Relaxed point defects in V5N6 (P63/mcm)

Each is one defect in a periodic cell, named by the atoms that it adds and removes. Nearby atoms may have rearranged, and its site needn't be the most stable one. Unless it was free, the lattice is the bulk crystal's, which may come from another functional.

One interstitial H atom (HN36V30, net moment 7 μB), relaxed in r2SCAN with the lattice free:
67
Lattice="7.267 4.1962 -0.0127 0.0005 8.3915 -0.0127 -0.0084 -0.0146 9.6646" pbc="T T T"
V 4.834 5.588 0.019
V 2.413 6.986 0.019
V 7.256 9.795 -0.006
V 4.845 11.187 -0.006
N 1.592 2.767 1.19
N 4.068 4.202 1.205
N 1.596 5.629 1.205
N 6.44 5.631 1.188
N 4.015 6.965 1.2
N 1.647 8.398 1.188
N 6.494 8.389 1.183
N 4.009 9.824 1.183
N 6.44 11.164 1.189
V 0.784 1.369 2.407
V 3.201 2.851 2.413
V 0.86 4.203 2.413
V 5.698 4.204 2.42
V 3.202 5.558 2.425
V 0.783 7.042 2.42
V 5.626 7.036 2.398
V 3.271 8.396 2.398
V 5.63 9.763 2.406
N 1.598 2.778 3.639
N 4.076 4.202 3.642
N 1.592 5.636 3.642
N 6.435 5.643 3.625
N 4.017 6.969 3.628
N 1.661 8.4 3.625
N 6.475 8.43 3.614
N 4.054 9.828 3.614
N 6.445 11.174 3.63
V 7.209 7.112 4.722
V 2.545 9.804 4.722
V 4.817 5.622 4.832
V 2.451 6.988 4.832
V 4.874 2.841 4.882
V 0.014 5.647 4.882
H 0.389 0.684 5.273
N 0.759 1.325 5.976
N 3.222 2.75 6.025
N 0.761 4.171 6.025
N 3.238 5.619 6.035
N 5.672 6.957 6.026
N 3.18 8.396 6.026
N 5.664 9.82 6.03
N 5.605 4.2 6.056
N 0.826 6.96 6.056
V 6.406 8.375 7.236
V 4.041 9.74 7.236
V 1.623 2.821 7.251
V 3.974 4.185 7.26
V 1.628 5.54 7.26
V 6.449 5.548 7.283
V 4.05 7.026 7.252
V 1.571 8.364 7.283
V 6.471 11.218 7.262
N 0.808 1.41 8.457
N 3.223 2.759 8.467
N 0.769 4.176 8.467
N 5.598 4.184 8.484
N 3.234 5.612 8.474
N 0.815 6.946 8.484
N 5.648 6.955 8.47
N 3.19 8.374 8.47
N 5.655 9.805 8.462
V 2.414 1.389 9.644
V 7.253 6.986 9.631
